Relaxed structures from a DFT study of a free-standing (111) film of 5 cation layers cut from polar orthorhombic (Pca21) Hf0.5Zr0.5O2; polar axis c, Hf and Zr in alternate planes, in-plane lattice relaxed, with areas as cut, with 1 × (OH⁻ added on the positive face and H⁺ added on the negative face) per 45 Å² cell

They can include metastable forms, forms that only their symmetry keeps from distorting, and reference structures, such as a clean host or a free molecule. Many lattices were held, and may come from another functional. Learned potentials proposed many of the starting structures, and made any amorphous part.

A film (2 H, 10 Hf, 41 O and 10 Zr atoms), relaxed in r2SCAN+rVV10:
63
Lattice="7.1419 0 0 3.5415 6.3552 0 0 0 29.9" pbc="T T F"
H 5.732 5.365 7.024
O 5.728 4.618 7.632
O 0.756 0.366 8.092
O 8.718 5.734 8.132
O 3.671 2.556 8.291
Zr 3.617 4.914 8.767
Hf 5.255 1.307 9.048
Zr 1.846 1.748 9.041
O 6.879 2.616 9.038
Hf 7.189 4.666 9.159
O 3.375 0.323 9.679
O 9.091 3.763 9.822
O 5.051 4.71 10.13
O 6.368 0.062 10.298
O 4.641 2.083 10.944
O 1.595 1.447 11.065
O 7.249 4.646 11.34
Zr 3.491 0.476 11.824
Zr 5.351 3.718 11.927
Hf 8.823 3.389 11.988
Hf 7.179 0.252 12.117
O 3.334 4.523 12.238
O 6.972 2.313 12.619
O 5.463 5.795 12.806
O 5.176 0.236 12.921
O 2.868 2.054 13.164
O 8.178 4.099 13.917
O 5.161 3.455 14.03
O 7.256 0.307 14.352
Zr 7.036 2.484 14.76
Hf 5.234 5.383 14.937
Zr 8.92 5.737 14.865
O 3.368 0.177 15.086
Hf 3.592 2.277 15.052
O 3.372 4.325 15.571
O 5.444 1.461 15.739
O 1.601 2.219 15.841
O 6.44 4.084 16.115
O 4.631 6.076 16.878
O 8.737 5.496 16.985
O 3.662 2.327 17.286
Zr 3.447 4.505 17.691
Zr 1.797 1.376 17.806
Hf 5.227 1.069 17.93
O 6.927 2.189 18.013
Hf 7.155 4.319 17.983
O 6.926 6.334 18.53
O 8.991 3.481 18.66
O 5.173 4.179 18.769
O 10.03 6.096 19.078
O 4.592 1.766 19.844
O 1.602 1.184 19.902
O 7.238 4.382 20.245
Zr 3.469 0.133 20.749
Hf 8.723 3.016 20.735
Zr 5.32 3.501 20.702
Hf 7.027 0.014 20.969
O 3.282 4.12 21.017
O 6.883 2.153 21.449
O 5.274 5.508 21.516
O 8.713 6.202 21.733
O 2.694 1.719 22.093
H 3.162 2.015 22.876

A film (2 H, 10 Hf, 41 O and 10 Zr atoms), relaxed in r2SCAN+rVV10:
63
Lattice="7.1419 0 0 3.5415 6.3552 0 0 0 29.9" pbc="T T F"
H 5.745 5.369 6.982
O 5.74 4.621 7.589
O 0.769 0.369 8.046
O 8.729 5.739 8.09
O 3.681 2.559 8.248
Zr 3.628 4.919 8.721
Hf 5.265 1.312 9.006
Zr 1.856 1.751 9.001
O 6.89 2.62 8.996
Hf 7.2 4.67 9.118
O 3.386 0.326 9.639
O 9.101 3.767 9.78
O 5.062 4.712 10.086
O 6.382 0.066 10.254
O 4.653 2.086 10.902
O 1.606 1.452 11.025
O 7.26 4.649 11.298
Zr 3.503 0.48 11.784
Hf 8.833 3.393 11.946
Zr 5.36 3.722 11.883
Hf 7.19 0.256 12.074
O 3.345 4.527 12.194
O 6.983 2.316 12.577
O 5.474 5.799 12.764
O 5.188 0.238 12.878
O 2.881 2.059 13.123
O 8.19 4.103 13.876
O 5.172 3.459 13.988
O 7.267 0.309 14.312
Zr 7.046 2.487 14.717
Zr 8.932 5.74 14.826
Hf 5.246 5.385 14.897
O 3.38 0.18 15.043
Hf 3.602 2.28 15.013
O 3.385 4.328 15.536
O 5.454 1.466 15.699
O 1.613 2.22 15.797
O 6.453 4.086 16.076
O 4.653 6.073 16.842
O 8.746 5.501 16.943
O 3.67 2.329 17.255
Zr 3.459 4.508 17.659
Zr 1.805 1.381 17.765
Hf 5.239 1.071 17.887
Hf 7.156 4.32 17.948
O 6.936 2.192 17.966
O 6.946 6.336 18.504
O 8.992 3.491 18.62
O 5.183 4.181 18.748
O 10.046 6.109 19.025
O 1.615 1.194 19.847
O 4.617 1.766 19.824
O 7.236 4.371 20.223
Zr 3.489 0.136 20.71
Hf 8.739 3.02 20.698
Zr 5.323 3.498 20.692
Hf 7.04 0.013 20.92
O 3.309 4.133 20.923
O 6.926 2.139 21.443
O 5.292 5.541 21.516
O 8.736 6.166 21.679
O 2.804 1.782 22.06
H 2.504 1.47 22.918

A film (2 H, 10 Hf, 41 O and 10 Zr atoms), relaxed in r2SCAN+rVV10:
63
Lattice="7.1419 0 0 3.5415 6.3552 0 0 0 29.8" pbc="T T F"
H 5.725 3.855 6.997
O 5.678 4.624 7.571
O 0.703 0.365 8.079
O 8.725 5.702 8.057
O 3.696 2.549 8.19
Zr 3.614 4.894 8.685
O 6.879 2.613 8.919
Hf 5.275 1.27 8.977
Zr 1.857 1.732 8.955
Hf 7.181 4.66 9.081
O 3.378 0.317 9.59
O 9.083 3.739 9.74
O 5.044 4.735 10.07
O 6.321 0.045 10.258
O 4.633 2.084 10.86
O 1.59 1.43 10.981
O 7.25 4.634 11.254
Zr 3.495 0.467 11.744
Zr 5.345 3.713 11.848
Hf 8.821 3.373 11.909
Hf 7.181 0.239 12.049
O 3.331 4.511 12.168
O 6.971 2.302 12.539
O 5.47 5.784 12.736
O 5.169 0.233 12.855
O 2.864 2.04 13.086
O 8.175 4.089 13.838
O 5.158 3.442 13.953
O 7.254 0.294 14.275
Zr 7.033 2.473 14.681
Zr 8.915 5.725 14.793
Hf 5.233 5.37 14.864
O 3.364 0.167 15.019
Hf 3.59 2.264 14.977
O 3.37 4.314 15.497
O 5.444 1.451 15.665
O 1.598 2.208 15.765
O 6.44 4.072 16.04
O 4.628 6.065 16.805
O 8.734 5.485 16.913
O 3.658 2.316 17.213
Zr 3.444 4.494 17.619
Zr 1.794 1.365 17.732
Hf 5.225 1.059 17.858
O 6.925 2.178 17.942
Hf 7.152 4.308 17.91
O 6.923 6.324 18.457
O 8.989 3.47 18.587
O 5.17 4.169 18.696
O 10.027 6.085 19.006
O 1.6 1.174 19.829
O 4.589 1.755 19.771
O 7.236 4.372 20.172
Zr 5.318 3.491 20.63
Zr 3.467 0.123 20.676
Hf 8.721 3.006 20.663
Hf 7.025 0.004 20.897
O 3.279 4.11 20.946
O 6.881 2.142 21.377
O 5.272 5.498 21.445
O 8.711 6.192 21.661
O 2.692 1.709 22.02
H 3.16 2.004 22.803

A film (2 H, 10 Hf, 41 O and 10 Zr atoms), relaxed in r2SCAN+rVV10 with the lattice free:
63
Lattice="6.9522 0.0091 0 3.4555 6.3408 0 0 0 30.1" pbc="T T F"
H 5.572 5.345 7.004
O 5.518 4.649 7.665
O 8.49 5.617 8.12
O 0.519 0.407 8.195
O 3.587 2.522 8.265
Zr 3.511 4.809 8.777
Hf 5.198 1.224 9.033
Zr 1.796 1.729 9.077
O 6.692 2.64 9.089
Hf 6.993 4.65 9.216
O 3.292 0.324 9.667
O 8.891 3.718 9.879
O 4.911 4.723 10.179
O 6.061 0.029 10.428
O 4.485 2.116 10.964
O 1.543 1.409 11.103
O 7.088 4.642 11.379
Zr 3.442 0.471 11.842
Zr 5.212 3.707 11.991
Hf 8.604 3.352 12.055
Hf 6.991 0.253 12.198
O 3.253 4.517 12.333
O 6.789 2.311 12.676
O 5.369 5.772 12.882
O 5.029 0.271 13.048
O 2.782 2.026 13.253
O 7.954 4.108 13.989
O 5.031 3.437 14.109
O 7.092 0.323 14.425
Zr 6.866 2.478 14.838
Hf 5.116 5.353 15.026
Zr 8.693 5.729 14.979
O 3.279 0.192 15.224
Hf 3.501 2.272 15.153
O 3.291 4.32 15.669
O 5.335 1.457 15.861
O 1.557 2.238 15.984
O 6.264 4.065 16.246
O 4.509 6.087 16.986
O 8.51 5.489 17.107
O 3.591 2.342 17.406
Zr 3.38 4.5 17.808
Zr 1.755 1.384 17.958
Hf 5.1 1.06 18.069
Hf 6.966 4.325 18.125
O 6.747 2.216 18.184
O 6.749 6.338 18.679
O 8.787 3.488 18.823
O 5.032 4.212 18.957
O 9.764 6.087 19.243
O 4.479 1.792 19.994
O 1.552 1.187 20.071
O 7.073 4.406 20.408
Zr 3.396 0.154 20.918
Hf 8.511 3.027 20.911
Zr 5.185 3.513 20.898
Hf 6.856 0.049 21.142
O 3.197 4.163 21.224
O 6.707 2.198 21.67
O 5.166 5.526 21.735
O 8.498 6.246 21.968
O 2.669 1.747 22.268
H 3.095 1.97 23.096
